Relaxed structures: Fm-3m BaO(100) on Fm-3m HoN(100)

4 cells of BaO(100) on 5 of HoN(100), with [01-1] along [01-3]; the film is strained by −1.8% and −1.8% in the plane and +1.5% along its normal. The learned potential PET-MAD placed the film on the substrate, for up to three pairs of terminations. DFT then relaxed up to 6 Å on each side of the interface, with the rest of the substrate held and the rest of the film rigid, and the same atoms of each slab alone.

The interface (28 Ba, 50 Ho, 50 N and 28 O atoms), relaxed in r2SCAN+rVV10:
156
Lattice="3.4255 6.8509 0 -6.8509 3.4255 0 0 0 56" pbc="T T F"
Ho -1.713 1.711 7.029
Ho -5.138 5.136 7.029
Ho -1.713 5.136 7.029
Ho 1.713 5.136 7.029
Ho -1.713 8.562 7.029
N -3.43 3.423 7.071
N -0.004 3.423 7.071
N -3.43 6.848 7.071
N -0.004 6.848 7.071
N 3.421 6.848 7.071
N -1.717 1.713 9.405
Ho -6.849 3.425 9.424
Ho -3.423 3.425 9.424
Ho 0.002 3.425 9.424
N -5.142 5.138 9.405
N -1.717 5.138 9.405
N 1.709 5.138 9.405
Ho -3.423 6.851 9.424
Ho 0.002 6.851 9.424
N -1.717 8.563 9.405
N 0 0 11.893
Ho -1.713 1.713 11.893
N -3.425 3.425 11.893
N 0 3.425 11.893
Ho -5.138 5.138 11.893
Ho -1.713 5.138 11.893
Ho 1.713 5.138 11.893
N -3.425 6.851 11.893
N 0 6.851 11.893
Ho -1.713 8.564 11.893
Ho 0 0 14.315
N -1.713 1.713 14.315
Ho -3.425 3.425 14.315
Ho 0 3.425 14.315
N -5.138 5.138 14.315
N -1.713 5.138 14.315
N 1.713 5.138 14.315
Ho -3.425 6.851 14.315
Ho 0 6.851 14.315
N -1.713 8.564 14.315
N 0 0 16.737
Ho -1.713 1.713 16.737
N -3.425 3.425 16.737
N 0 3.425 16.737
Ho -5.138 5.138 16.737
Ho -1.713 5.138 16.737
Ho 1.713 5.138 16.737
N -3.425 6.851 16.737
N 0 6.851 16.737
Ho -1.713 8.564 16.737
Ho 0 0 19.159
N -1.713 1.713 19.159
Ho -3.425 3.425 19.159
Ho 0 3.425 19.159
N -5.138 5.138 19.159
N -1.713 5.138 19.159
N 1.713 5.138 19.159
Ho -3.425 6.851 19.159
Ho 0 6.851 19.159
N -1.713 8.564 19.159
N 0 0 21.581
Ho -1.713 1.713 21.581
N -3.425 3.425 21.581
N 0 3.425 21.581
Ho -5.138 5.138 21.581
Ho -1.713 5.138 21.581
Ho 1.713 5.138 21.581
N -3.425 6.851 21.581
N 0 6.851 21.581
Ho -1.713 8.564 21.581
Ho 0 0 24.003
N -1.713 1.713 24.003
Ho -3.425 3.425 24.003
Ho 0 3.425 24.003
N -5.138 5.138 24.003
N -1.713 5.138 24.003
N 1.713 5.138 24.003
Ho -3.425 6.851 24.003
Ho 0 6.851 24.003
N -1.713 8.564 24.003
Ho -1.713 1.713 26.398
Ho 1.75 5.104 26.439
Ho -5.103 5.175 26.44
Ho -1.749 5.172 26.44
N -3.424 6.851 26.353
Ho -1.746 8.527 26.44
N -3.419 10.271 26.45
N -3.432 3.432 26.451
N 0.006 3.432 26.45
N -0.005 6.844 26.45
N -1.714 1.712 28.714
Ho -3.448 3.401 28.731
Ho -0.024 3.446 28.728
Ho -6.83 3.452 28.726
Ho 0.027 6.828 28.729
N -1.728 5.102 28.8
N -5.174 5.156 28.798
N 1.731 5.174 28.796
N -1.677 8.549 28.797
Ho -3.421 6.855 29.177
O -3.409 6.86 31.41
Ba 0.914 2.418 32.027
Ba -2.379 4.328 32.025
Ba 2.431 5.978 32.029
Ba -0.862 7.885 32.027
O -1.685 1.727 32.331
O -5.096 3.446 32.308
O 0.025 5.169 32.308
O 0.936 2.586 34.814
O -2.541 4.351 34.82
O 2.599 5.955 34.807
O -0.885 7.723 34.814
Ba -1.687 1.728 34.871
Ba -5.11 3.441 34.885
Ba 0.027 5.154 34.885
Ba -3.398 6.864 34.93
O -1.685 1.728 37.689
Ba 0.884 2.585 37.689
O -5.11 3.441 37.689
Ba -2.541 4.298 37.689
O 0.028 5.154 37.689
Ba 2.597 6.01 37.689
O -3.398 6.867 37.689
Ba -0.829 7.723 37.689
Ba -1.685 1.728 40.489
O 0.884 2.585 40.489
Ba -5.11 3.441 40.489
O -2.541 4.298 40.489
Ba 0.028 5.154 40.489
O 2.597 6.01 40.489
Ba -3.398 6.867 40.489
O -0.829 7.723 40.489
O -1.685 1.728 43.289
Ba 0.884 2.585 43.289
O -5.11 3.441 43.289
Ba -2.541 4.298 43.289
O 0.028 5.154 43.289
Ba 2.597 6.01 43.289
O -3.398 6.867 43.289
Ba -0.829 7.723 43.289
Ba -1.683 1.732 46.102
Ba -5.109 3.445 46.102
Ba 0.029 5.157 46.102
Ba -3.396 6.87 46.102
O 0.88 2.586 46.164
O -2.545 4.298 46.164
O 2.593 6.011 46.164
O -0.833 7.724 46.164
O -1.683 1.719 48.719
O -5.108 3.432 48.719
O 0.03 5.144 48.719
O -3.395 6.857 48.719
Ba 0.885 2.584 48.88
Ba -2.541 4.297 48.88
Ba 2.597 6.01 48.88
Ba -0.828 7.722 48.88

The strained slab of Fm-3m BaO(100) alone (28 Ba and 28 O atoms), relaxed in r2SCAN+rVV10:
56
Lattice="3.4255 6.8509 0 -6.8509 3.4255 0 0 0 30.24" pbc="T T F"
Ba 0.893 2.589 6.74
Ba -2.532 4.301 6.742
Ba 2.602 6.016 6.741
Ba -0.823 7.728 6.742
O -1.675 1.728 6.895
O -5.102 3.442 6.895
O 0.037 5.154 6.895
O -3.388 6.866 6.895
O 0.891 2.59 9.422
O -2.534 4.301 9.42
O 2.604 6.014 9.421
O -0.822 7.728 9.419
Ba -1.677 1.733 9.513
Ba -5.103 3.446 9.513
Ba 0.035 5.159 9.514
Ba -3.391 6.872 9.513
O -1.678 1.733 12.325
Ba 0.891 2.59 12.325
O -5.103 3.446 12.325
Ba -2.534 4.303 12.325
O 0.035 5.159 12.325
Ba 2.604 6.015 12.325
O -3.391 6.872 12.325
Ba -0.821 7.728 12.325
Ba -1.678 1.733 15.125
O 0.891 2.59 15.125
Ba -5.103 3.446 15.125
O -2.534 4.303 15.125
Ba 0.035 5.159 15.125
O 2.604 6.015 15.125
Ba -3.391 6.872 15.125
O -0.821 7.728 15.125
O -1.678 1.733 17.925
Ba 0.891 2.59 17.925
O -5.103 3.446 17.925
Ba -2.534 4.303 17.925
O 0.035 5.159 17.925
Ba 2.604 6.015 17.925
O -3.391 6.872 17.925
Ba -0.821 7.728 17.925
Ba -1.676 1.737 20.738
Ba -5.102 3.45 20.738
Ba 0.037 5.162 20.738
Ba -3.389 6.875 20.738
O 0.887 2.591 20.8
O -2.538 4.303 20.8
O 2.6 6.016 20.8
O -0.826 7.729 20.8
O -1.676 1.724 23.355
O -5.101 3.437 23.355
O 0.037 5.149 23.355
O -3.388 6.862 23.355
Ba 0.892 2.589 23.516
Ba -2.534 4.302 23.516
Ba 2.604 6.014 23.516
Ba -0.821 7.727 23.516
